Relaxed surfaces of Pd2TiLi (Fm-3m)

Miller indices refer to the conventional cell with roughly a = 6.2 Å. A slab's termination, or an adsorbate's site, needn't be the most stable one. Unless it was free, the lattice is the bulk crystal's, which may come from another functional.

A (110) slab (7 Li, 14 Pd and 7 Ti atoms), relaxed in r2SCAN:
28
Lattice="4.3321 0 0 0 6.1265 0 0 0 27.6962" pbc="T T F"
Li 0 3.063 6.844
Ti 0 0 7.54
Pd 2.166 1.488 7.479
Pd 2.166 4.638 7.479
Ti 2.166 3.063 9.486
Li 2.166 0 9.558
Pd 0 1.581 9.55
Pd 0 4.546 9.55
Ti 0 0 11.682
Pd 2.166 1.54 11.698
Li 0 3.063 11.714
Pd 2.166 4.587 11.698
Li 2.166 0 13.848
Pd 0 1.529 13.848
Ti 2.166 3.063 13.848
Pd 0 4.598 13.848
Ti 0 0 16.015
Pd 2.166 1.54 15.998
Li 0 3.063 15.983
Pd 2.166 4.587 15.998
Li 2.166 0 18.138
Pd 0 1.581 18.146
Pd 0 4.546 18.146
Ti 2.166 3.063 18.211
Ti 0 0 20.156
Pd 2.166 1.488 20.217
Pd 2.166 4.638 20.217
Li 0 3.063 20.853

A (111) slab (4 Li, 8 Pd and 4 Ti atoms), relaxed in r2SCAN with the first 6 atoms held:
16
Lattice="4.3321 0 0 -2.166 3.7517 0 0 0 27.9642" pbc="T T F"
Pd 0 0 11.771
Ti 0 2.501 12.656
Pd 2.166 1.251 13.54
Li 0 0 14.424
Pd 0 2.501 15.309
Ti 2.166 1.251 16.193
Li 0 2.501 7.153
Pd 2.166 1.251 8.451
Ti 0 0 9.099
Pd 0 2.501 10.007
Li 2.166 1.251 10.924
Pd 0 0 17.055
Li 0 2.501 17.944
Pd 2.166 1.251 18.938
Ti 0 0 19.624
Pd 0 2.501 20.415

A (331) slab (16 Li, 32 Pd and 16 Ti atoms), relaxed in r2SCAN:
64
Lattice="4.3321 0 0 0 18.883 0 0 0 25.9441" pbc="T T F"
Li 0 3.071 7.151
Pd 2.166 1.408 7.946
Pd 0 10.79 7.952
Li 0 15.782 8.146
Ti 0 0.007 8.243
Li 2.166 6.273 8.185
Ti 2.166 9.43 8.393
Pd 0 7.921 8.497
Pd 2.166 17.412 8.513
Pd 0 4.941 9.196
Pd 2.166 14.46 9.178
Ti 2.166 3.509 9.489
Ti 0 12.995 9.512
Pd 2.166 11.6 9.701
Pd 0 2.053 9.778
Li 2.166 0.479 10.227
Li 0 9.937 10.227
Pd 0 17.818 10.547
Pd 2.166 8.34 10.612
Ti 0 6.904 10.818
Ti 2.166 16.353 10.822
Pd 2.166 5.478 11.239
Pd 0 14.932 11.262
Li 0 3.982 11.592
Li 2.166 13.44 11.587
Pd 2.166 2.494 11.922
Pd 0 11.943 11.906
Ti 0 0.987 12.243
Ti 2.166 10.446 12.21
Pd 0 8.924 12.616
Pd 2.166 18.371 12.624
Li 0 16.908 12.949
Li 2.166 7.441 12.995
Pd 0 5.978 13.32
Pd 2.166 15.425 13.328
Ti 2.166 4.479 13.701
Ti 0 13.903 13.734
Pd 0 2.972 14.022
Pd 2.166 12.406 14.038
Li 2.166 1.485 14.352
Li 0 10.909 14.357
Pd 2.166 9.417 14.682
Pd 0 18.872 14.705
Ti 0 7.997 15.122
Ti 2.166 17.445 15.126
Pd 0 16.009 15.333
Pd 2.166 6.531 15.397
Li 0 4.987 15.717
Li 2.166 14.412 15.717
Pd 2.166 3.413 16.166
Pd 0 12.749 16.243
Ti 2.166 11.355 16.432
Ti 0 1.957 16.455
Pd 2.166 0.526 16.748
Pd 0 9.889 16.766
Pd 0 6.937 17.431
Pd 2.166 16.428 17.447
Ti 0 14.919 17.551
Ti 2.166 5.459 17.701
Li 2.166 8.567 17.798
Li 0 18.076 17.759
Pd 0 4.058 17.998
Pd 2.166 13.559 17.993
Li 2.166 2.395 18.794

A (221) slab (11 Li, 22 Pd and 11 Ti atoms), relaxed in r2SCAN:
44
Lattice="4.3321 0 0 0 12.9962 0 0 0 25.9318" pbc="T T F"
Pd 2.166 1.24 7.609
Li 2.166 6.628 7.643
Ti 0 12.934 8.183
Li 0 9.79 8.353
Pd 0 5.058 8.546
Pd 2.166 11.443 8.464
Ti 2.166 3.62 8.865
Pd 0 2.237 9.278
Pd 2.166 8.612 9.516
Ti 0 7.21 9.948
Li 2.166 0.678 9.962
Pd 2.166 5.789 10.381
Pd 0 12.162 10.519
Li 0 4.341 10.929
Ti 2.166 10.755 10.904
Pd 2.166 2.906 11.375
Pd 0 9.375 11.483
Ti 0 1.45 11.886
Li 2.166 7.925 11.996
Pd 2.166 12.984 12.448
Pd 0 6.494 12.484
Ti 2.166 5.054 12.966
Li 0 11.552 12.966
Pd 0 3.614 13.448
Pd 2.166 10.12 13.484
Li 2.166 2.184 13.936
Ti 0 8.658 14.046
Pd 0 0.734 14.449
Pd 2.166 7.202 14.557
Li 0 5.768 15.003
Ti 2.166 12.35 15.028
Pd 0 10.942 15.413
Pd 2.166 4.319 15.55
Ti 0 2.898 15.984
Li 2.166 9.43 15.969
Pd 2.166 1.496 16.416
Pd 0 7.871 16.654
Ti 2.166 6.488 17.067
Pd 0 5.05 17.385
Pd 2.166 11.662 17.467
Li 0 0.318 17.579
Ti 0 10.171 17.748
Li 2.166 3.48 18.289
Pd 2.166 8.868 18.323
